Relaxed structures: P-3m1 HfTe2(0001) on Pm-3m YMg(111)

7 cells of HfTe2(0001) on 4 of YMg(111), with [1-540] along [10-1]; the film is strained by +2.5% and +2.5% in the plane and −2.0% along its normal. The learned potential PET-MAD placed the film on the substrate, for up to three pairs of terminations. DFT then relaxed up to 6 Å on each side of the interface, with the rest of the substrate held and the rest of the film rigid, and the same atoms of each slab alone.

The interface (14 Hf, 24 Mg, 28 Te and 24 Y atoms), relaxed in r2SCAN+rVV10:
90
Lattice="10.755 0 0 -5.3775 9.3141 0 0 0 38.4" pbc="T T F"
Mg 0.002 3.099 7.293
Mg 5.379 3.099 7.293
Mg -2.687 7.756 7.293
Mg 2.691 7.756 7.293
Y 2.69 1.545 8.335
Y 8.068 1.545 8.335
Y 0.001 6.202 8.335
Y 5.379 6.202 8.335
Mg 2.691 4.65 9.088
Mg 8.068 4.65 9.088
Mg 0.002 9.307 9.088
Mg 5.38 9.307 9.088
Y 0 3.101 10.335
Y 5.377 3.101 10.335
Y -2.689 7.758 10.335
Y 2.688 7.758 10.335
Mg 2.692 1.552 11.512
Mg 8.069 1.552 11.512
Mg 0.003 6.209 11.512
Mg 5.381 6.209 11.512
Y 0 0 12.517
Y 5.377 0 12.517
Y -2.689 4.657 12.517
Y 2.689 4.657 12.517
Mg 0 3.105 13.614
Mg 5.377 3.105 13.614
Mg -2.689 7.762 13.614
Mg 2.689 7.762 13.614
Y 2.715 1.529 14.668
Y 8.033 1.553 14.669
Y 0.013 6.235 14.669
Y 5.384 6.208 14.779
Mg 10.716 0.01 15.825
Mg 2.712 4.615 15.829
Mg -2.643 4.691 15.822
Mg 0.005 9.31 15.931
Y 0.011 3.099 16.728
Y 5.466 3.195 16.869
Y 2.75 7.657 16.88
Y -2.813 7.773 16.874
Mg 8.081 1.396 17.779
Mg 2.827 1.657 17.761
Mg -0.15 6.283 17.764
Mg 5.37 6.2 18.249
Y 0.223 0.662 19.136
Y -2.184 4.157 19.122
Y 2.013 4.505 19.14
Y -0.01 9.308 19.271
Te 2.932 0.466 20.919
Te 6.992 1.916 20.855
Te 0.844 6.979 20.935
Te -0.007 3.105 21.088
Te 4.072 4.448 21.216
Te -3.184 5.96 21.213
Te 4.486 8.252 21.229
Hf 4.702 2.048 22.712
Hf -1.402 7.688 22.731
Hf 2.107 9.012 22.721
Hf 0.79 0.834 22.828
Hf 8.334 3.526 22.82
Hf 1.595 4.885 22.85
Hf 5.385 6.223 23.09
Te 9.195 1.324 24.427
Te 2.354 2.635 24.427
Te -0.782 5.35 24.381
Te 2.97 6.746 24.502
Te -3.73 8.035 24.539
Te 5.364 0.004 24.578
Te 6.114 3.892 24.551
Te 3.062 0.454 27.749
Te 6.903 1.785 27.749
Te -0.011 3.115 27.749
Te 3.83 4.446 27.749
Te -3.084 5.777 27.749
Te 0.757 7.107 27.749
Te 4.598 8.438 27.749
Hf 0.759 0.891 29.447
Hf 4.6 2.222 29.447
Hf 8.441 3.553 29.447
Hf 1.528 4.883 29.447
Hf 5.369 6.214 29.447
Hf -1.545 7.544 29.447
Hf 2.296 8.875 29.447
Te 5.367 0.011 31.153
Te 9.207 1.342 31.153
Te 2.294 2.672 31.153
Te 6.135 4.003 31.153
Te -0.779 5.334 31.153
Te 3.062 6.664 31.153
Te -3.852 7.995 31.153

The strained slab of P-3m1 HfTe2(0001) alone (14 Hf and 28 Te atoms), relaxed in r2SCAN+rVV10:
42
Lattice="10.755 0 0 -5.3775 9.3141 0 0 0 24" pbc="T T F"
Te 6.91 1.785 6.95
Te 3.069 0.459 6.952
Te -0.005 3.118 6.95
Te 3.836 4.449 6.95
Te -3.077 5.78 6.95
Te 0.764 7.11 6.951
Te 4.603 8.44 6.951
Hf 0.769 0.891 8.656
Hf 4.612 2.228 8.656
Hf 8.449 3.553 8.654
Hf 1.53 4.882 8.655
Hf 5.373 6.218 8.652
Hf -1.538 7.547 8.654
Hf 2.302 8.876 8.658
Te 5.376 0.013 10.354
Te 9.217 1.344 10.353
Te 2.304 2.675 10.354
Te 6.144 4.005 10.352
Te -0.771 5.335 10.354
Te 3.071 6.665 10.353
Te -3.845 7.997 10.355
Te 3.074 0.456 13.646
Te 6.915 1.786 13.646
Te 0.001 3.117 13.646
Te 3.842 4.447 13.646
Te -3.072 5.778 13.646
Te 0.769 7.108 13.646
Te 4.61 8.439 13.646
Hf 0.772 0.893 15.344
Hf 4.613 2.223 15.344
Hf 8.454 3.554 15.344
Hf 1.54 4.884 15.344
Hf 5.381 6.215 15.344
Hf -1.533 7.545 15.344
Hf 2.308 8.876 15.344
Te 5.379 0.013 17.05
Te 9.22 1.343 17.05
Te 2.306 2.674 17.05
Te 6.147 4.004 17.05
Te -0.767 5.335 17.05
Te 3.074 6.665 17.05
Te -3.84 7.996 17.05

The interface (14 Hf, 24 Mg, 28 Te and 24 Y atoms), relaxed in r2SCAN+rVV10:
90
Lattice="10.755 0 0 -5.3775 9.3141 0 0 0 38.4" pbc="T T F"
Y 2.685 4.651 7.376
Y 8.062 4.651 7.376
Y -0.004 9.308 7.376
Y 5.373 9.308 7.376
Mg -0.001 3.101 8.349
Mg 5.377 3.101 8.349
Mg -2.69 7.758 8.349
Mg 2.688 7.758 8.349
Y 2.688 1.547 9.376
Y 8.066 1.547 9.376
Y 0 6.204 9.376
Y 5.377 6.204 9.376
Mg 2.688 4.655 10.538
Mg 8.066 4.655 10.538
Mg 0 9.312 10.538
Mg 5.377 9.312 10.538
Y -0.004 3.103 11.627
Y 5.374 3.103 11.627
Y -2.692 7.76 11.627
Y 2.685 7.76 11.627
Mg 2.689 1.552 12.704
Mg 8.066 1.552 12.704
Mg 0 6.209 12.704
Mg 5.378 6.209 12.704
Y 0 0 13.801
Y 5.377 0 13.801
Y -2.689 4.657 13.801
Y 2.689 4.657 13.801
Mg 0.003 3.107 14.685
Mg 5.374 3.098 14.984
Mg -2.676 7.75 14.985
Mg 2.688 7.771 14.998
Y 2.677 1.529 16.003
Y 8.067 1.577 16
Y 0.03 6.2 16.019
Y 5.383 6.208 15.958
Mg 5.393 0.012 17.105
Mg 2.798 4.617 17.15
Mg -2.722 4.788 17.157
Mg 5.279 9.224 17.172
Y -0.007 3.107 17.69
Y 5.607 3.027 18.387
Y 2.488 7.572 18.433
Y -2.708 8.025 18.401
Mg 5.401 6.225 19.01
Mg 8.527 1.451 19.115
Mg 2.528 2.03 19.108
Mg -0.35 5.817 19.14
Te -0.024 3.131 20.835
Te 3.766 4.396 20.8
Te 4.52 8.507 20.835
Te -3.018 5.809 20.865
Te 3.082 0.3 21.181
Te 6.71 1.842 21.164
Te 0.854 7.251 21.169
Hf 6 4.259 22.688
Hf 3.296 6.601 22.683
Hf -4.078 7.831 22.705
Hf 9.208 1.344 22.761
Hf 2.309 2.735 22.752
Hf -0.791 5.342 22.775
Hf 5.345 0.024 23.012
Te 0.746 0.893 24.34
Te 8.382 3.594 24.336
Te 4.577 2.345 24.449
Te 1.553 4.92 24.367
Te -1.657 7.498 24.436
Te 2.379 8.853 24.427
Te 5.354 6.228 24.616
Te 3.049 0.474 27.681
Te 6.89 1.805 27.681
Te -0.024 3.136 27.681
Te 3.817 4.466 27.681
Te -3.097 5.797 27.681
Te 0.744 7.128 27.681
Te 4.585 8.458 27.681
Hf 5.36 0.03 29.379
Hf 9.201 1.361 29.379
Hf 2.287 2.691 29.379
Hf 6.128 4.022 29.379
Hf -0.785 5.352 29.379
Hf 3.056 6.683 29.379
Hf -3.858 8.014 29.379
Te 0.744 0.919 31.085
Te 4.585 2.249 31.085
Te 8.426 3.58 31.085
Te 1.512 4.91 31.085
Te 5.353 6.241 31.085
Te -1.561 7.572 31.085
Te 2.28 8.902 31.085
